Relaxed crystal structures

Zr3CdB4 (P-6m2), relaxed in r2SCAN:
{"group": "P-6m2", "cell": {"a": 3.187, "c": 12.157}, "sites": [["Zr", "1a", 0, 0, 0], ["Zr", "2g", 0, 0, 0.2858], ["B", "2h", "1/3", "2/3", 0.146], ["B", "2i", "2/3", "1/3", 0.1465], ["Cd", "1d", "1/3", "2/3", 0.5]]}

MgZrHgB3 (P-3m1), relaxed in r2SCAN:
{"group": "P-3m1", "cell": {"a": 3.167, "c": 17.725}, "sites": [["B", "2d", "1/3", "2/3", 0], ["Zr", "2c", 0, 0, 0.0993], ["B", "2d", "1/3", "2/3", 0.2], ["B", "2d", "1/3", "2/3", 0.7997], ["Mg", "2c", 0, 0, 0.2948], ["Hg", "2d", "1/3", "2/3", 0.4261]]}

Zr5Cd2PbB8 (P3m1), relaxed in r2SCAN:
{"group": "P3m1", "cell": {"a": 3.199, "c": 24.391}, "sites": [["Zr", "1a", 0, 0, 0], ["Zr", "1a", 0, 0, 0.145], ["Zr", "1a", 0, 0, 0.8549], ["Zr", "1a", 0, 0, 0.2874], ["Zr", "1a", 0, 0, 0.7126], ["B", "1b", "1/3", "2/3", 0.0726], ["B", "1c", "2/3", "1/3", 0.0726], ["B", "1b", "1/3", "2/3", 0.9274], ["B", "1c", "2/3", "1/3", 0.9274], ["B", "1b", "1/3", "2/3", 0.2175], ["B", "1c", "2/3", "1/3", 0.2177], ["B", "1b", "1/3", "2/3", 0.7824], ["B", "1c", "2/3", "1/3", 0.7822], ["Pb", "1b", "1/3", "2/3", 0.395], ["Cd", "1c", "2/3", "1/3", 0.51], ["Cd", "1b", "1/3", "2/3", 0.6089]]}

Zr5Cd2PbB8 (P3m1), relaxed in r2SCAN:
{"group": "P3m1", "cell": {"a": 3.194, "c": 24.752}, "sites": [["Zr", "1a", 0, 0, 0], ["Zr", "1a", 0, 0, 0.1426], ["Zr", "1a", 0, 0, 0.8569], ["Zr", "1a", 0, 0, 0.2839], ["Zr", "1a", 0, 0, 0.7164], ["B", "1b", "1/3", "2/3", 0.0715], ["B", "1c", "2/3", "1/3", 0.0714], ["B", "1b", "1/3", "2/3", 0.9284], ["B", "1c", "2/3", "1/3", 0.9284], ["B", "1b", "1/3", "2/3", 0.2146], ["B", "1c", "2/3", "1/3", 0.2145], ["B", "1b", "1/3", "2/3", 0.7854], ["B", "1c", "2/3", "1/3", 0.7851], ["Pb", "1a", 0, 0, 0.4049], ["Cd", "1c", "2/3", "1/3", 0.5159], ["Cd", "1b", "1/3", "2/3", 0.6144]]}

Zr5HgCdPbB8 (P3m1), relaxed in r2SCAN:
{"group": "P3m1", "cell": {"a": 3.201, "c": 24.492}, "sites": [["Zr", "1a", 0, 0, 0], ["Zr", "1a", 0, 0, 0.1444], ["Zr", "1a", 0, 0, 0.8556], ["Zr", "1a", 0, 0, 0.2861], ["Zr", "1a", 0, 0, 0.7138], ["B", "1b", "1/3", "2/3", 0.0723], ["B", "1c", "2/3", "1/3", 0.0722], ["B", "1b", "1/3", "2/3", 0.9278], ["B", "1c", "2/3", "1/3", 0.9277], ["B", "1b", "1/3", "2/3", 0.2168], ["B", "1c", "2/3", "1/3", 0.2165], ["B", "1b", "1/3", "2/3", 0.7834], ["B", "1c", "2/3", "1/3", 0.7832], ["Pb", "1c", "2/3", "1/3", 0.392], ["Hg", "1c", "2/3", "1/3", 0.5125], ["Cd", "1b", "1/3", "2/3", 0.6107]]}

Zr3HgPbB4Bi (P3m1), relaxed in r2SCAN:
{"group": "P3m1", "cell": {"a": 3.241, "c": 19.012}, "sites": [["Zr", "1a", 0, 0, 0], ["Zr", "1a", 0, 0, 0.1809], ["Zr", "1a", 0, 0, 0.8182], ["B", "1b", "1/3", "2/3", 0.0927], ["B", "1c", "2/3", "1/3", 0.0923], ["B", "1b", "1/3", "2/3", 0.9069], ["B", "1c", "2/3", "1/3", 0.9073], ["Pb", "1c", "2/3", "1/3", 0.3216], ["Hg", "1c", "2/3", "1/3", 0.4912], ["Bi", "1c", "2/3", "1/3", 0.682]]}

Zr5Cd2B8Bi (P3m1), relaxed in r2SCAN:
{"group": "P3m1", "cell": {"a": 3.195, "c": 25.025}, "sites": [["Zr", "1a", 0, 0, 0], ["Zr", "1a", 0, 0, 0.1412], ["Zr", "1a", 0, 0, 0.8585], ["Zr", "1a", 0, 0, 0.2802], ["Zr", "1a", 0, 0, 0.7198], ["B", "1b", "1/3", "2/3", 0.0706], ["B", "1c", "2/3", "1/3", 0.0707], ["B", "1b", "1/3", "2/3", 0.9292], ["B", "1c", "2/3", "1/3", 0.9292], ["B", "1b", "1/3", "2/3", 0.2122], ["B", "1c", "2/3", "1/3", 0.212], ["B", "1b", "1/3", "2/3", 0.7878], ["B", "1c", "2/3", "1/3", 0.7876], ["Bi", "1c", "2/3", "1/3", 0.3841], ["Cd", "1c", "2/3", "1/3", 0.5192], ["Cd", "1b", "1/3", "2/3", 0.6181]]}

Zr4NbHgCdTlB8 (P3m1), relaxed in r2SCAN:
{"group": "P3m1", "cell": {"a": 3.181, "c": 24.096}, "sites": [["Zr", "1a", 0, 0, 0], ["Zr", "1a", 0, 0, 0.1472], ["Zr", "1a", 0, 0, 0.8524], ["Zr", "1a", 0, 0, 0.2915], ["Nb", "1a", 0, 0, 0.7152], ["B", "1b", "1/3", "2/3", 0.0736], ["B", "1c", "2/3", "1/3", 0.0737], ["B", "1b", "1/3", "2/3", 0.9262], ["B", "1c", "2/3", "1/3", 0.9262], ["B", "1b", "1/3", "2/3", 0.2209], ["B", "1c", "2/3", "1/3", 0.221], ["B", "1b", "1/3", "2/3", 0.7788], ["B", "1c", "2/3", "1/3", 0.7788], ["Tl", "1b", "1/3", "2/3", 0.3989], ["Hg", "1c", "2/3", "1/3", 0.5122], ["Cd", "1b", "1/3", "2/3", 0.6158]]}

Zr4NbHgCdTlB8 (P3m1), relaxed in PBEsol:
{"group": "P3m1", "cell": {"a": 3.163, "c": 23.946}, "sites": [["Zr", "1a", 0, 0, 0], ["Zr", "1a", 0, 0, 0.1465], ["Zr", "1a", 0, 0, 0.8534], ["Zr", "1a", 0, 0, 0.29], ["Nb", "1a", 0, 0, 0.7166], ["B", "1b", "1/3", "2/3", 0.0733], ["B", "1c", "2/3", "1/3", 0.0732], ["B", "1b", "1/3", "2/3", 0.9267], ["B", "1c", "2/3", "1/3", 0.9267], ["B", "1b", "1/3", "2/3", 0.2199], ["B", "1c", "2/3", "1/3", 0.2198], ["B", "1b", "1/3", "2/3", 0.78], ["B", "1c", "2/3", "1/3", 0.7801], ["Tl", "1c", "2/3", "1/3", 0.3959], ["Hg", "1c", "2/3", "1/3", 0.5153], ["Cd", "1b", "1/3", "2/3", 0.618]]}

Zr2BiN (P63/mmc), relaxed in r2SCAN:
{"group": "P6_3/mmc", "cell": {"a": 3.514, "c": 13.627}, "sites": [["Zr", "4f", "1/3", "2/3", 0.0812], ["Bi", "2d", "1/3", "2/3", 0.75], ["N", "2a", 0, 0, 0]]}

Zr4NbHgCdTlB8 (P3m1), relaxed in r2SCAN:
{"group": "P3m1", "cell": {"a": 3.177, "c": 24.68}, "sites": [["Zr", "1a", 0, 0, 0], ["Zr", "1a", 0, 0, 0.1439], ["Zr", "1a", 0, 0, 0.8559], ["Zr", "1a", 0, 0, 0.2849], ["Nb", "1a", 0, 0, 0.7216], ["B", "1b", "1/3", "2/3", 0.072], ["B", "1c", "2/3", "1/3", 0.0719], ["B", "1b", "1/3", "2/3", 0.928], ["B", "1c", "2/3", "1/3", 0.9279], ["B", "1b", "1/3", "2/3", 0.216], ["B", "1c", "2/3", "1/3", 0.2159], ["B", "1b", "1/3", "2/3", 0.7838], ["B", "1c", "2/3", "1/3", 0.7839], ["Tl", "1c", "2/3", "1/3", 0.3893], ["Hg", "1c", "2/3", "1/3", 0.5088], ["Cd", "1c", "2/3", "1/3", 0.625]]}

Zr4NbHgCdTlB8 (P31m), relaxed in r2SCAN:
{"group": "P31m", "cell": {"a": 5.509, "c": 24.158}, "sites": [["Zr", "3c", 0.3333, 0, 0], ["Zr", "3c", 0.3334, 0, 0.1468], ["Zr", "3c", 0.3332, 0, 0.8528], ["Zr", "3c", 0.3309, 0, 0.2908], ["Nb", "3c", 0.3374, 0, 0.7163], ["B", "1a", 0, 0, 0.0734], ["B", "2b", "1/3", "2/3", 0.0734], ["B", "3c", 0.6667, 0, 0.0735], ["B", "1a", 0, 0, 0.9264], ["B", "2b", "1/3", "2/3", 0.9264], ["B", "3c", 0.6666, 0, 0.9265], ["B", "1a", 0, 0, 0.2202], ["B", "2b", "1/3", "2/3", 0.2204], ["B", "3c", 0.6665, 0, 0.2205], ["B", "1a", 0, 0, 0.7791], ["B", "2b", "1/3", "2/3", 0.7798], ["B", "3c", 0.6671, 0, 0.7796], ["Cd", "1a", 0, 0, 0.3989], ["Tl", "2b", "1/3", "2/3", 0.3963], ["Hg", "3c", 0.6658, 0, 0.5084], ["Tl", "1a", 0, 0, 0.6188], ["Cd", "2b", "1/3", "2/3", 0.6154]]}

Zr4NbHgCdTlB8 (P31m), relaxed in r2SCAN:
{"group": "P31m", "cell": {"a": 5.502, "c": 24.741}, "sites": [["Zr", "3c", 0.3333, 0, 0], ["Zr", "3c", 0.3334, 0, 0.1435], ["Zr", "3c", 0.3332, 0, 0.8562], ["Zr", "3c", 0.3317, 0, 0.2842], ["Nb", "3c", 0.3366, 0, 0.7226], ["B", "1a", 0, 0, 0.0718], ["B", "2b", "1/3", "2/3", 0.0718], ["B", "3c", 0.6667, 0, 0.0719], ["B", "1a", 0, 0, 0.9281], ["B", "2b", "1/3", "2/3", 0.9281], ["B", "3c", 0.6667, 0, 0.9282], ["B", "1a", 0, 0, 0.2152], ["B", "2b", "1/3", "2/3", 0.2154], ["B", "3c", 0.6665, 0, 0.2156], ["B", "1a", 0, 0, 0.7842], ["B", "2b", "1/3", "2/3", 0.7847], ["B", "3c", 0.6672, 0, 0.7845], ["Cd", "1a", 0, 0, 0.3874], ["Tl", "2b", "1/3", "2/3", 0.3884], ["Hg", "1a", 0, 0, 0.5038], ["Hg", "2b", "1/3", "2/3", 0.5091], ["Tl", "1a", 0, 0, 0.6259], ["Cd", "2b", "1/3", "2/3", 0.6252]]}
